Relaxed structures: amorphous Si50B25Ti25 oxide

A learned potential made each cell by melting and quenching, and DFT then relaxed it at 0 K.

A cell of the glass, with its volume free (B8O64Si17Ti9), relaxed in r2SCAN+rVV10:
98
Lattice="11.1189 0 0 0 11.1189 0 0 0 11.1189" pbc="T T T"
Si 7.271 0.027 0.04
B 4.5 0.551 0.14
O 9.196 6.835 0.181
Si 0.267 3.395 0.396
O 4.176 3.427 0.382
Si 2.615 7.856 0.391
O 1.85 3.116 0.503
Si 9.991 0.825 0.607
O 8.361 1 0.765
Ti 10.874 6.625 0.849
O 7.206 9.73 0.86
O 11.097 4.849 1.039
O 7.54 4.661 1.095
O 10.709 2.149 1.169
O 2.44 9.264 1.17
O 10.5 10.59 1.331
O 4.12 0.181 1.396
O 3.098 6.664 1.383
B 4.528 3.49 1.709
O 5.661 2.861 2.077
Si 3.019 10.399 2.148
O 7.02 7.434 2.289
Si 7.434 9.012 2.3
Ti 7.235 3.655 2.612
O 3.791 4.239 2.608
O 11.059 7.098 2.585
O 1.866 0.254 2.735
O 8.985 9.022 2.776
Si 10.015 10.251 2.844
O 8.797 2.947 2.959
Ti 3.395 5.957 2.984
O 9.261 0.466 3.333
O 6.534 9.719 3.447
O 3.67 9.723 3.474
Si 6.457 6.692 3.622
O 4.86 6.789 3.617
O 7.013 5.149 3.792
O 0.196 10.04 3.786
B 1.109 11.055 3.821
O 2.034 6.423 4.067
Si 0.426 6.593 4.058
O 6.804 2.322 4.302
Ti 8.678 1.766 4.433
O 10.959 5.127 4.445
Ti 5.111 9.93 4.544
O 1.262 0.707 4.954
O 7.036 7.189 5.046
O 10.519 2.226 5.174
O 4.18 2.763 5.204
O 11.023 7.635 5.167
O 5.264 0.436 5.289
B 0.734 1.901 5.259
Si 5.635 2.006 5.382
O 8.654 3.929 5.488
O 8.3 0.446 5.683
O 1.495 2.958 5.723
Ti 10.389 4.081 5.796
Ti 7.752 5.617 5.759
B 9.857 7.748 5.871
O 9.275 8.979 5.945
O 4.967 8.921 6.037
Si 3.026 2.907 6.341
O 9.231 6.558 6.301
Si 8.579 10.268 6.606
O 6.2 2.511 6.825
O 6.645 4.887 6.998
O 3.225 4.318 7.1
O 7.161 9.802 7.208
O 3.065 1.671 7.395
B 6.1 3.715 7.479
Si 5.656 9.34 7.452
O 10.405 4.159 7.601
O 9.582 10.846 7.758
O 0.24 8.344 7.955
O 4.759 10.555 8.089
B 1.014 9.267 8.174
O 1.858 10.232 8.403
Ti 3.289 0.287 8.544
O 5.641 8.15 8.517
O 8.924 2.191 8.64
O 5.31 3.764 8.604
Si 3.876 4.533 8.577
O 4.065 6.092 8.846
Si 9.64 3.636 8.94
Si 9.161 0.621 9.023
O 8.523 4.681 9.491
O 2.831 3.892 9.628
Si 4.959 7.196 9.614
O 7.849 11 9.653
O 10.83 3.43 10.007
O 10.329 0.595 10.151
O 3.559 0.754 10.269
O 6.177 6.538 10.457
O 3.842 8.057 10.455
Ti 7.808 5.731 10.826
B 2.947 3.484 10.921
O 5.822 0.686 10.992
O 1.135 7.404 11.005

A cell of the glass, with its volume free (B10O67Si18Ti8), relaxed in r2SCAN+rVV10:
103
Lattice="11.5101 0 0 0 11.5101 0 0 0 11.5101" pbc="T T T"
O 11.094 3.251 0.003
O 7.635 8.042 0.006
O 7.372 11.057 0.225
O 8.948 1.708 0.288
O 0.024 5.853 0.396
O 6.704 5.594 0.524
O 4.647 7.162 0.828
O 2.676 2.868 0.918
Si 8.385 0.42 1.098
Si 7.586 6.85 1.099
Si 0.677 8.986 1.178
O 9.719 10.989 1.386
O 9.049 6.29 1.479
Si 10.647 6.445 1.609
O 2.078 8.347 1.617
O 10.962 8.037 1.663
O 0.419 10.374 2.043
B 2.533 3.023 2.254
Si 5.118 7.157 2.386
O 6.729 7.419 2.384
B 10.592 10.718 2.389
O 7.742 0.931 2.476
O 1.805 4.058 2.784
O 4.744 5.619 2.925
O 11.175 5.678 2.918
O 3.107 2.048 3.044
Si 2.546 8.051 3.159
O 4.165 8.175 3.201
Si 1.09 5.266 3.574
O 2.072 6.562 3.594
O 10.407 10.723 3.718
Si 7.389 1.316 3.984
O 1.865 9.163 4.095
O 7.02 2.868 4.161
B 5.2 5.416 4.177
Ti 0.668 10.502 4.344
O 6.093 0.419 4.45
O 1.39 0.652 4.443
Si 2.731 1.542 4.527
O 5.888 6.458 4.737
O 8.642 0.962 4.945
O 5.11 4.208 4.864
O 0.724 4.826 5.077
O 3.838 0.532 5.248
B 6.487 3.573 5.259
B 5.194 0.389 5.441
O 2.704 2.829 5.495
O 8.329 7.071 5.613
O 7.335 4.586 5.812
Si 7.022 6.18 5.862
O 10.655 6.804 5.857
O 0.274 10.202 6.06
O 5.91 2.693 6.33
Si 11.488 5.493 6.344
B 9.471 7.255 6.355
Si 8.993 0.569 6.457
Ti 3.975 3.643 6.506
O 3.277 5.292 6.654
O 5.534 0.245 6.807
O 10.536 0.912 6.848
O 8.773 10.511 6.79
O 10.419 4.461 6.999
O 3.333 9.913 6.95
B 2.441 6.303 7.063
O 2.878 7.585 7.07
O 6.307 6.546 7.27
Si 0.122 11.278 7.252
O 7.955 1.392 7.42
O 1.137 5.994 7.368
Si 6.359 1.561 7.458
Ti 3.35 0.113 7.627
O 9.401 7.834 7.599
B 3.361 8.718 7.635
O 1.535 0.396 7.689
O 3.743 2.123 7.726
Ti 8.94 9.456 8.257
O 4.868 4.061 8.356
O 10.985 10.367 8.468
Ti 9.585 4.18 8.597
Ti 6.18 5.369 8.604
O 7.871 4.765 8.849
O 7.25 9.419 8.82
O 5.817 1.915 8.915
B 4.545 2.647 8.888
O 3.884 8.671 8.91
O 3.884 11.029 9.218
O 9.719 2.552 9.377
O 10.765 5.045 9.622
B 4.366 9.766 9.591
O 5.499 6.392 9.899
O 3.778 2.631 10.06
O 9.247 9.833 10.193
Ti 10.901 10.481 10.31
O 1.75 4.384 10.486
O 5.288 9.636 10.575
O 11.1 0.717 10.667
Ti 7.108 9.57 10.676
Si 10.204 2.067 10.848
Si 0.198 4.626 10.879
Si 3.091 3.647 11.079
O 0.569 9.354 11.126
Si 5.221 5.953 11.423
O 4.19 4.747 11.49

A cell of the glass, with its volume free (B8O64Si17Ti9), relaxed in r2SCAN+rVV10:
98
Lattice="11.0811 0 0 0 11.0811 0 0 0 11.0811" pbc="T T T"
O 2.315 7.189 0.037
O 10.123 8.883 0.031
O 6.734 9.241 0.024
O 3.164 2.105 0.299
O 8.992 6.523 0.48
O 4.486 8.023 0.551
Si 10.829 2.807 0.747
B 6.375 4.329 0.752
O 7.588 3.756 0.969
Si 9.83 7.756 1.155
Ti 6.433 10.778 1.215
O 9.561 2.232 1.63
O 5.758 5.062 1.712
O 2.015 11.058 1.668
O 0.726 3.592 1.795
O 5.845 1.307 1.94
O 0.083 7.202 1.968
O 8.072 10.887 1.961
Si 4.543 8.408 2.162
Si 8.422 3.174 2.271
O 8.955 8.49 2.309
O 5.322 9.796 2.272
O 3.005 8.469 2.62
O 10.674 10.484 2.622
Si 9.135 10.019 2.822
Si 1.05 0.034 2.952
O 5.305 7.262 2.977
B 6.068 2.024 3.05
O 9.246 4.259 3.181
Si 5.891 5.784 3.168
O 7.326 2.564 3.294
O 0.869 1.54 3.512
Si 0.314 6.775 3.508
Ti 1.137 3.289 3.57
O 1.189 5.427 3.824
O 7.377 5.936 3.763
O 5.061 2.298 3.934
Si 2.44 8.862 4.089
O 1.82 10.333 4.141
O 4.984 4.958 4.198
O 9.925 6.588 4.178
Si 8.821 5.407 4.261
O 2.8 3.552 4.446
O 1.197 7.849 4.376
O 8.786 10.114 4.399
Si 4.411 3.537 4.719
O 3.707 8.791 5.067
O 0.359 3.566 5.314
Ti 1.343 4.948 5.727
O 5.981 8.544 5.742
O 8.789 4.867 5.788
B 4.674 8.131 5.756
Si 9.244 9.767 5.897
O 10.802 9.357 6.031
O 4.762 3.417 6.303
O 0.333 6.192 6.532
O 4.398 7.057 6.544
O 8.469 8.466 6.484
O 8.905 11.037 6.835
Si 6.989 7.967 6.894
O 2.843 4.957 6.964
O 7.086 6.361 7.011
Ti 0.372 7.982 7.036
Si 8.168 5.185 7.254
O 2.141 8.129 7.351
Si 4.025 3.991 7.628
O 7.352 3.873 7.769
Ti 3.215 6.821 7.918
O 8.827 2.053 8.318
B 7.585 2.642 8.263
O 6.53 8.568 8.332
Si 8.973 0.415 8.375
O 4.845 5.129 8.547
O 9.17 5.568 8.475
O 3.585 2.851 8.621
O 10.853 8.375 8.679
O 6.478 1.971 8.789
O 2.164 5.895 9.149
O 10.188 10.849 9.174
O 7.661 11.025 9.225
O 3.998 7.808 9.448
B 6.686 0.811 9.536
O 3.331 0.318 9.7
B 5.622 5.183 9.701
Si 10.898 9.536 9.845
Ti 4.207 1.795 10.042
O 6.3 6.322 10.044
Ti 5.963 8.137 9.986
Ti 9.759 5.5 10.23
B 1.575 6.423 10.23
O 1.262 10.018 10.297
O 0.259 6.262 10.442
O 5.854 0.668 10.595
O 5.72 4.126 10.595
B 3.498 7.68 10.737
O 10.15 3.845 10.761
Ti 1.954 0.541 11.024
O 0.461 1.614 11.026

A cell of the glass, with its volume free (B8O64Si17Ti9), relaxed in r2SCAN+rVV10:
98
Lattice="11.0893 0 0 0 11.0893 0 0 0 11.0893" pbc="T T T"
O 8.316 0.447 0.04
O 10.884 5.04 0.042
Si 4.104 5.192 0.359
O 6.598 8.645 0.371
O 2.517 5.368 0.536
O 3.292 2.307 0.613
O 5.062 6.514 0.705
O 0.791 7.281 0.792
O 9.134 9.525 0.809
B 9.164 10.899 0.901
O 7.677 5.267 1.04
B 8.507 6.327 1.108
O 4.74 4.237 1.501
O 10.016 0.444 1.756
O 1.875 0.701 2.053
Si 2.725 2.089 2.115
B 1.067 7.727 2.059
Ti 6.264 4.939 2.212
O 9.133 6.748 2.223
O 1.961 8.74 2.194
B 9.81 1.571 2.523
O 8.54 2.088 2.516
O 1.785 3.375 2.481
O 10.586 4.739 3.084
Ti 1.669 10.302 3.059
O 6.896 3.619 3.218
O 0.439 7.198 3.171
O 3.795 1.911 3.348
O 10.81 2.131 3.271
O 6.09 6.333 3.311
Si 10.201 6.284 3.354
B 8.001 2.886 3.491
Si 0.517 3.54 3.474
O 0.055 10.081 3.82
B 6.11 7.317 4.245
O 2.86 10.565 4.377
O 7.299 7.913 4.569
O 8.545 2.921 4.736
Ti 3.934 0.833 4.827
O 9.512 6.493 4.815
O 4.959 7.711 4.854
O 1.042 3.858 4.978
O 5.56 0.101 5.059
O 9.59 0.47 5.259
Si 10.466 10.208 5.274
O 2.946 5.76 5.487
Si 8.587 7.662 5.489
O 9.489 8.971 5.583
Si 8.752 1.735 5.808
B 6.602 0.062 5.937
Si 1.811 4.797 6.081
O 7.282 1.218 6.192
Ti 3.934 7.175 6.216
O 2.429 8.242 6.279
O 3.363 1.449 6.443
O 0.55 10.232 6.379
O 6.966 9.992 6.557
O 0.717 5.705 6.896
O 9.573 2.425 6.984
O 8.025 7.291 7.013
O 2.479 3.812 7.169
O 5.014 5.897 7.22
Si 1.471 9.173 7.185
O 0.976 1.678 7.572
Si 2.501 2.252 7.558
O 4.705 8.521 7.594
O 0.406 8.163 7.914
Ti 6.382 9.048 7.974
Si 10.653 2.154 8.135
O 5.855 3.299 8.206
Si 0.434 6.587 8.205
O 2.363 9.956 8.274
Ti 5.721 5.078 8.592
O 10.016 6.243 8.781
Ti 8.267 6.857 8.787
O 10.773 3.619 8.85
O 7.424 1.719 8.975
O 5.731 10.3 9.009
O 3.059 2.154 9.054
B 6.2 2.323 9.099
O 7.783 5.119 9.076
O 9.986 1.122 9.207
Ti 3.918 9.778 9.22
O 8.169 8.798 9.299
O 1.425 6.271 9.447
O 6.241 7.108 9.37
Ti 9.642 4.465 9.927
O 4.486 4.876 9.918
Si 8.63 1.558 10.012
O 5.41 1.976 10.16
O 4.085 8.362 10.342
O 3.644 0.016 10.431
Si 3.841 1.612 10.355
O 8.909 3.013 10.69
Si 5.481 7.678 10.746
Si 8.141 8.685 10.936
Si 1.142 5.968 11.021
O 8.656 7.097 11.016

A cell of the glass, with its volume free (B10O67Si18Ti8), relaxed in r2SCAN+rVV10:
103
Lattice="11.0507 0 0 0 11.0507 0 0 0 11.0507" pbc="T T T"
O 7.439 0.487 0.035
O 7.121 3.792 0.231
B 3.755 5.795 0.28
O 4.474 6.923 0.253
Si 10.855 9.478 0.328
O 0.126 6.577 0.368
O 10.088 10.897 0.414
O 6.23 9.274 0.63
O 2.382 10.945 0.867
Si 1.804 1.369 1.151
Ti 8.627 3.453 1.248
Si 6.609 10.727 1.167
Si 4.711 2.071 1.359
O 3.752 5.054 1.438
O 5.274 0.578 1.482
O 10.055 4.546 1.493
O 3.113 2.218 1.586
Si 10.899 5.877 1.804
O 0.206 9.163 1.871
O 0.721 1.389 2.349
O 5.305 3.064 2.516
O 1.303 5.649 2.549
O 7.594 10.836 2.487
O 9.072 2.037 2.597
O 10.105 6.964 2.769
O 7.782 4.321 2.904
Ti 4.127 4.337 3.002
Si 10.563 1.924 3.245
Si 10.949 8.299 3.186
B 1.921 6.509 3.419
O 5.379 7.788 3.534
B 4.737 8.998 3.735
O 5.417 10.152 3.685
O 1.318 7.688 3.773
Ti 7.854 0.819 3.931
O 10.987 3.331 3.904
O 3.204 6.193 3.893
O 2.927 3.431 4.001
B 5.074 0.362 4.132
O 3.447 8.938 4.145
O 6.114 1.256 4.217
O 5.401 5.213 4.264
O 10.208 0.816 4.428
O 10.386 9.241 4.363
O 3.798 0.694 4.475
Ti 7.278 4.412 4.527
Si 4.684 6.688 4.508
O 8.123 2.799 5.146
O 7.947 10.601 5.192
Ti 3.054 2.188 5.257
Si 10.757 10.542 5.262
Si 0.363 3.689 5.43
O 8.11 5.717 5.419
O 8.158 8.282 5.397
O 1.321 10.556 5.401
O 0.964 5.195 5.503
Ti 2.44 9.123 5.642
B 7.443 9.41 5.659
O 1.372 2.514 5.93
O 4.772 7.195 6.03
B 9.018 2.756 6.205
O 4.356 2.83 6.306
O 10.054 3.648 6.313
Si 8.646 7.011 6.259
O 10.245 6.889 6.431
O 1.675 7.651 6.388
O 6.272 9.397 6.353
Si 0.709 6.381 6.623
O 3.733 9.487 6.817
O 10.175 10.594 6.774
B 4.781 3.954 6.936
O 6.156 4.235 6.929
Si 5.058 8.53 7.004
O 8.883 1.775 7.121
O 3.915 4.833 7.509
O 8.039 7.28 7.729
Si 9.875 0.727 7.859
O 1.091 5.703 8.048
B 6.712 4.213 8.209
O 0.192 1.384 8.393
O 5.274 8.114 8.505
O 7.795 4.913 8.55
O 2.21 2.986 8.72
Ti 2.519 4.751 8.669
O 9.055 0.223 9.134
O 6.049 3.434 9.102
Si 7.992 6.435 9.121
O 2.46 0.352 9.311
Si 1.497 1.661 9.3
O 9.468 6.272 9.8
O 6.921 7.02 10.139
O 3.027 5.341 10.269
O 3.842 9.341 10.33
Ti 5.395 8.188 10.39
O 1.088 9.423 10.388
Si 2.533 10.209 10.448
B 6.138 3.307 10.469
B 10.149 7.079 10.633
Si 8.98 0.733 10.675
O 9.81 8.397 10.763
O 1.124 1.973 10.862
O 9.274 2.293 11.007
O 5.046 2.65 10.954

A cell of the glass, with its volume free (B8O64Si17Ti9), relaxed in r2SCAN+rVV10:
98
Lattice="11.1168 0 0 0 11.1168 0 0 0 11.1168" pbc="T T T"
O 9.097 5.856 0.031
O 2.737 5.59 0.155
Ti 3.754 10.57 0.223
O 7.584 1.746 0.455
O 10.81 3.949 0.579
O 4.982 4.23 0.568
O 2.281 0.413 0.786
O 2.582 3.069 0.983
Si 3.453 4.424 1.061
O 8.228 10.395 1.077
Si 9.646 4.884 1.21
O 1.002 7.919 1.208
O 10.892 10.747 1.294
Si 2.403 1.709 1.842
O 8.425 3.989 1.768
O 9.83 8.407 1.784
O 4.582 10.267 1.772
Si 8.022 2.431 1.882
Si 9.557 10.013 1.906
B 0.04 8.074 2.139
O 9.403 1.673 2.269
O 10.286 5.789 2.379
O 3.815 1.46 2.628
O 3.527 4.874 2.594
O 1.102 1.734 2.789
O 6.874 2.268 2.993
O 5.589 6.383 3.117
Si 4.176 11.061 3.149
Ti 10.629 1.101 3.462
B 6.64 7.139 3.525
O 0.216 8.03 3.519
O 9.752 10.428 3.479
O 7.887 6.584 3.602
Si 4.67 5.187 3.684
Ti 9.668 6.739 3.828
O 6.46 8.458 3.828
O 2.902 10.507 3.961
B 6.289 2.766 4.134
O 5.555 3.913 4.097
O 5.469 10.91 4.103
O 9.883 1.951 4.86
Si 5.97 9.586 4.871
O 3.869 5.76 4.957
Ti 10.99 9.33 5.008
O 0.407 0.036 5.125
O 9.323 8.288 5.111
O 10.195 5.731 5.167
O 6.449 2.092 5.31
O 2.763 1.899 5.408
Ti 2.342 0.326 5.521
O 7.297 10.07 5.678
O 4.878 8.958 5.878
B 3.385 5.34 6.141
O 0.988 8.547 6.097
Si 8.488 9.15 6.233
Ti 9.887 0.984 6.392
O 2.15 5.802 6.537
O 9.725 10.159 6.582
Si 10.115 5.511 6.779
Si 6.774 2.066 6.886
O 10.65 3.995 6.926
O 4.087 4.537 6.984
O 3.173 10.67 7.007
O 8.321 1.588 7.07
O 8.572 5.611 7.243
Si 4.076 9.364 7.249
O 7.887 8.18 7.346
Ti 1.557 7.241 7.367
O 6.532 3.548 7.494
O 6.09 6.168 7.512
O 10.997 1.762 7.574
O 10.926 6.637 7.594
O 5.862 1.041 7.748
Si 5.448 4.697 7.811
O 3.131 8.143 7.75
B 10.615 3.058 7.894
Si 7.576 6.698 7.896
O 5.237 9.679 8.364
Si 5.717 11.104 8.964
O 10.219 3.388 9.167
O 5.016 4.594 9.373
O 1.682 6.754 9.52
O 7.754 6.792 9.491
O 1.41 4.378 9.707
O 7.113 10.925 9.779
O 0.822 9.694 9.963
O 4.631 0.434 10.096
B 1.955 5.533 10.15
O 9.586 0.401 10.251
Si 0.264 3.382 10.304
O 0.784 1.866 10.435
B 7.936 5.831 10.441
B 5.676 4.578 10.562
Ti 0.197 0.174 10.724
O 6.998 4.876 10.701
Ti 1.664 8.276 10.665
O 3.317 8.899 10.82
Si 8.102 0.334 10.931
